Relaxed structures: Fm-3m Rh(100) on Pnma NiSi(011)

10 cells of Rh(100) on 2 of NiSi(011), with [011] along [100]; the film is strained by −3.3% and −4.8% in the plane and +3.6% along its normal. The learned potential PET-MAD placed the film on the substrate, for up to three pairs of terminations. DFT then relaxed up to 6 Å on each side of the interface, with the rest of the substrate held and the rest of the film rigid, and the same atoms of each slab alone.

The interface (Ni40Rh70Si40), relaxed in r2SCAN+rVV10:
150
Lattice="5.109 0 0 0 12.9721 0 0 0 40.32" pbc="T T F"
Si 0.875 1.439 6.931
Si 1.681 4.678 6.922
Si 0.875 7.925 6.931
Si 1.681 11.164 6.922
Ni 2.554 0.145 7.654
Ni 5.108 3.39 7.653
Ni 2.554 6.631 7.654
Ni 5.108 9.876 7.653
Ni 2.486 2.756 7.9
Ni 0.07 5.998 7.893
Ni 2.486 9.242 7.9
Ni 0.07 12.484 7.893
Si 4.177 1.446 8.576
Si 3.487 4.692 8.573
Si 4.177 7.932 8.576
Si 3.487 11.178 8.573
Si 0.937 2.918 9.638
Si 1.618 6.159 9.637
Si 0.937 9.404 9.638
Si 1.618 12.645 9.637
Ni 2.607 1.607 10.371
Ni 5.057 4.851 10.372
Ni 2.607 8.094 10.371
Ni 5.057 11.337 10.372
Ni 0.027 1.036 10.698
Ni 2.529 4.28 10.702
Ni 0.027 7.522 10.698
Ni 2.529 10.766 10.702
Si 4.188 2.966 11.483
Si 3.477 6.21 11.481
Si 4.188 9.451 11.483
Si 3.477 12.696 11.481
Si 1.64 1.331 12.424
Si 0.914 4.574 12.424
Si 1.64 7.817 12.424
Si 0.914 11.06 12.424
Ni 5.068 0.033 13.2
Ni 2.595 3.276 13.2
Ni 5.068 6.519 13.2
Ni 2.595 9.762 13.2
Ni 0.041 2.69 13.55
Ni 2.513 5.933 13.55
Ni 0.041 9.176 13.55
Ni 2.513 12.419 13.55
Si 3.469 1.392 14.327
Si 4.195 4.635 14.327
Si 3.469 7.878 14.327
Si 4.195 11.121 14.327
Si 1.639 3.013 15.304
Si 0.92 6.238 15.306
Si 1.626 9.493 15.282
Si 0.908 12.757 15.282
Ni 2.587 11.441 16.007
Ni 5.058 1.712 16.061
Ni 2.59 4.927 16.091
Ni 5.078 8.178 16.056
Ni 2.494 1.137 16.396
Ni 0.028 4.346 16.404
Ni 2.52 7.602 16.387
Ni 0.051 10.887 16.395
Si 3.481 9.558 17.098
Si 4.2 6.288 17.213
Si 4.128 12.803 17.154
Si 3.485 3.044 17.279
Si 1.711 11.111 18.148
Si 0.941 1.409 18.178
Si 1.592 4.645 18.2
Si 0.878 7.844 18.178
Ni 2.63 6.632 18.848
Ni 5.072 9.809 18.767
Ni 2.577 0.055 18.962
Ni 5.051 3.319 19.024
Ni 2.502 9.191 19.033
Ni 0.054 12.36 19.022
Ni 2.479 2.729 19.294
Ni 0.075 6.005 19.257
Si 4.247 1.284 19.888
Si 3.392 4.78 19.877
Si 4.165 8.113 20.097
Si 3.6 11.008 20.068
Rh 0.427 2.199 21.547
Rh 2.966 6.606 21.507
Rh 0.104 9.879 21.498
Rh 4.971 4.68 21.605
Rh 0.511 7.198 21.648
Rh 2.126 11.95 21.554
Rh 4.773 12.56 21.603
Rh 2.856 1.504 21.705
Rh 2.63 9.32 21.676
Rh 2.354 4.047 21.769
Rh 3.962 8.206 23.625
Rh 3.846 10.834 23.616
Rh 1.257 0.451 23.675
Rh 3.897 3.017 23.672
Rh 1.36 5.624 23.701
Rh 1.295 10.809 23.73
Rh 3.821 0.439 23.844
Rh 3.908 5.621 23.781
Rh 1.393 8.231 23.781
Rh 1.322 3.018 23.883
Rh 0.055 9.51 25.649
Rh 0.027 1.719 25.695
Rh 2.584 1.733 25.712
Rh 0.059 4.328 25.696
Rh 2.622 4.337 25.68
Rh 0.071 6.919 25.657
Rh 2.635 6.935 25.672
Rh 2.618 9.53 25.661
Rh 0.025 12.091 25.668
Rh 2.579 12.104 25.658
Rh 1.328 0.436 27.637
Rh 3.883 0.436 27.637
Rh 1.328 3.03 27.637
Rh 3.883 3.03 27.637
Rh 1.328 5.625 27.637
Rh 3.883 5.625 27.637
Rh 1.328 8.219 27.637
Rh 3.883 8.219 27.637
Rh 1.328 10.813 27.637
Rh 3.883 10.813 27.637
Rh 0.052 1.733 29.593
Rh 2.607 1.733 29.593
Rh 0.052 4.327 29.593
Rh 2.607 4.327 29.593
Rh 0.052 6.922 29.593
Rh 2.607 6.922 29.593
Rh 0.052 9.516 29.593
Rh 2.607 9.516 29.593
Rh 0.052 12.11 29.593
Rh 2.607 12.11 29.593
Rh 1.331 0.433 31.545
Rh 3.886 0.433 31.545
Rh 1.331 3.028 31.545
Rh 3.886 3.028 31.545
Rh 1.331 5.622 31.545
Rh 3.886 5.622 31.545
Rh 1.331 8.216 31.545
Rh 3.886 8.216 31.545
Rh 1.331 10.811 31.545
Rh 3.886 10.811 31.545
Rh 0.057 1.731 33.463
Rh 2.611 1.731 33.463
Rh 0.057 4.325 33.463
Rh 2.611 4.325 33.463
Rh 0.057 6.92 33.463
Rh 2.611 6.92 33.463
Rh 0.057 9.514 33.463
Rh 2.611 9.514 33.463
Rh 0.057 12.108 33.463
Rh 2.611 12.108 33.463

The strained slab of Fm-3m Rh(100) alone (Rh70), relaxed in r2SCAN+rVV10:
70
Lattice="5.109 0 0 0 12.9721 0 0 0 25.6" pbc="T T F"
Rh 0.054 1.722 6.973
Rh 2.609 1.722 6.973
Rh 0.054 4.316 6.973
Rh 2.609 4.316 6.973
Rh 0.054 6.911 6.973
Rh 2.609 6.911 6.973
Rh 0.054 9.505 6.973
Rh 2.609 9.505 6.973
Rh 0.054 12.1 6.973
Rh 2.609 12.1 6.973
Rh 1.329 0.424 8.892
Rh 3.883 0.424 8.892
Rh 1.329 3.019 8.892
Rh 3.883 3.019 8.892
Rh 1.329 5.613 8.892
Rh 3.883 5.613 8.892
Rh 1.329 8.207 8.892
Rh 3.883 8.207 8.892
Rh 1.329 10.802 8.892
Rh 3.883 10.802 8.892
Rh 0.049 1.723 10.843
Rh 2.604 1.723 10.843
Rh 0.049 4.318 10.843
Rh 2.604 4.318 10.843
Rh 0.049 6.912 10.843
Rh 2.604 6.912 10.843
Rh 0.049 9.506 10.843
Rh 2.604 9.506 10.843
Rh 0.049 12.101 10.843
Rh 2.604 12.101 10.843
Rh 1.325 0.427 12.8
Rh 3.88 0.427 12.8
Rh 1.325 3.021 12.8
Rh 3.88 3.021 12.8
Rh 1.325 5.616 12.8
Rh 3.88 5.616 12.8
Rh 1.325 8.21 12.8
Rh 3.88 8.21 12.8
Rh 1.325 10.805 12.8
Rh 3.88 10.805 12.8
Rh 0.05 1.724 14.757
Rh 2.604 1.724 14.757
Rh 0.05 4.318 14.757
Rh 2.604 4.318 14.757
Rh 0.05 6.913 14.757
Rh 2.604 6.913 14.757
Rh 0.05 9.507 14.757
Rh 2.604 9.507 14.757
Rh 0.05 12.102 14.757
Rh 2.604 12.102 14.757
Rh 1.329 0.424 16.708
Rh 3.883 0.424 16.708
Rh 1.329 3.019 16.708
Rh 3.883 3.019 16.708
Rh 1.329 5.613 16.708
Rh 3.883 5.613 16.708
Rh 1.329 8.208 16.708
Rh 3.883 8.208 16.708
Rh 1.329 10.802 16.708
Rh 3.883 10.802 16.708
Rh 0.054 1.722 18.627
Rh 2.609 1.722 18.627
Rh 0.054 4.316 18.627
Rh 2.609 4.316 18.627
Rh 0.054 6.911 18.627
Rh 2.609 6.911 18.627
Rh 0.054 9.505 18.627
Rh 2.609 9.505 18.627
Rh 0.054 12.1 18.627
Rh 2.609 12.1 18.627
